Relaxed point defects in W2C (P-31m)

Each is one defect in a periodic cell, named by the atoms that it adds and removes. Nearby atoms may have rearranged, and its site needn't be the most stable one. Unless it was free, the lattice is the bulk crystal's, which may come from another functional.

Zr in place of one W atom (C24W47Zr), relaxed in r2SCAN:
72
Lattice="0 0 9.488 5.2264 9.0524 0 -10.4528 0 0" pbc="T T T"
C -5.227 0 0.02
Zr -8.698 0 1.136
W -0.908 1.531 1.14
W 4.318 7.521 1.14
W -3.493 0 1.182
W -6.074 1.535 1.178
W -3.468 3.027 1.18
W 1.755 3.061 1.204
W -6.109 4.534 1.182
W -0.883 4.519 1.182
W -3.471 5.991 1.204
W 1.758 6.025 1.18
W -0.847 7.518 1.178
C -2.613 1.507 2.381
C -7.805 1.558 2.414
C -5.21 3.029 2.38
C -0.006 3.003 2.37
C -5.232 6.049 2.37
C 0.016 6.023 2.38
C -2.579 7.494 2.414
C 2.613 7.546 2.381
W -6.949 0 3.57
W -1.724 0 3.569
W -9.56 1.535 3.604
W -4.352 1.504 3.578
W -6.949 3.039 3.584
W -1.741 3.009 3.579
W -4.337 4.532 3.567
W 0.889 4.521 3.567
W -1.723 6.014 3.584
W 3.486 6.043 3.579
W -4.333 7.517 3.604
W 0.874 7.548 3.578
C -10.441 0 4.726
C -5.231 0 4.746
C -2.611 4.518 4.749
C 2.616 4.535 4.749
W -8.721 0 5.921
W -3.492 0 5.908
W -6.092 1.508 5.922
W -0.877 1.497 5.91
W -3.491 3.026 5.918
W 1.745 3.023 5.908
W -6.105 4.527 5.927
W -0.878 4.525 5.927
W -3.481 6.029 5.908
W 1.735 6.026 5.918
W -0.865 7.544 5.922
W 4.349 7.555 5.91
C -7.844 1.512 7.117
C -2.628 1.519 7.101
C -5.232 3.024 7.126
C -0.005 3.018 7.107
C -5.231 6.034 7.107
C -0.006 6.029 7.126
C -2.618 7.541 7.117
C 2.598 7.534 7.101
W -6.921 0 8.272
W -1.779 0 8.292
W -4.367 1.501 8.311
W 0.838 1.505 8.28
W -6.973 3.004 8.327
W -1.753 3.025 8.307
W -4.354 4.537 8.316
W 0.872 4.515 8.316
W -1.747 6.049 8.327
W 3.474 6.027 8.307
W -4.389 7.547 8.28
W 0.859 7.552 8.311
C -0.08 0 9.429
C -7.834 4.529 9.473
C -2.608 4.524 9.473

Zr in place of one C atom (C23W48Zr), relaxed in r2SCAN:
72
Lattice="0 0 9.488 5.2264 9.0524 0 -10.4528 0 0" pbc="T T T"
W -1.171 1.327 0.894
W -8.404 2.849 0.894
W -0.878 4.876 0.894
W -8.77 0.029 1.208
W -6.025 1.494 1.198
W -3.429 3.054 1.208
W -6.082 4.541 1.158
W -3.505 6.041 1.158
W 1.747 5.969 1.208
W -6.092 7.523 1.158
W -0.894 7.613 1.198
W 1.693 8.997 1.198
C -7.778 1.473 2.372
C -2.674 1.473 2.372
Zr 0 3.017 2.372
C -5.226 3.057 2.372
C -5.226 6.035 2.372
C 0 6.106 2.372
C -2.648 7.524 2.372
C 2.648 7.524 2.372
W -1.683 0.029 3.536
W -4.427 1.494 3.546
W -7.023 3.054 3.536
W -1.747 5.969 3.536
W 0.894 7.613 3.546
W -1.693 8.997 3.546
W -4.37 4.541 3.586
W -6.948 6.041 3.586
W -4.361 7.523 3.586
W -9.282 1.327 3.85
W -2.049 2.849 3.85
W 0.878 4.876 3.85
C -5.226 0 4.757
C -7.786 4.523 4.799
C -2.637 4.574 4.799
C 5.197 9.008 4.799
W -6.086 1.508 5.905
W -0.885 1.491 5.937
W -8.688 3.014 5.937
W -6.084 4.526 5.932
W -0.88 4.548 5.937
W -3.491 6.047 5.932
W 4.349 7.532 5.932
W -0.876 7.554 5.905
W 1.736 9.042 5.905
W -3.49 3.043 5.996
W 1.767 6.027 5.996
W -3.503 9.035 5.996
C -7.802 1.487 7.116
C -2.651 1.487 7.116
C -5.226 2.997 7.116
C 0 3.017 7.116
C -5.226 6.035 7.116
C 0 6.078 7.116
C -2.596 7.554 7.116
C 2.596 7.554 7.116
W -6.963 3.043 8.236
W -1.767 6.027 8.236
W 3.503 9.035 8.236
W -9.567 1.491 8.295
W -4.367 1.508 8.327
W -1.765 3.014 8.295
W -4.369 4.526 8.3
W 0.88 4.548 8.295
W 3.491 6.047 8.3
W -4.349 7.532 8.3
W 0.876 7.554 8.327
W -1.736 9.042 8.327
C -2.666 4.523 9.433
C 2.637 4.574 9.433
C -5.197 9.008 9.433
C -5.226 0 9.475
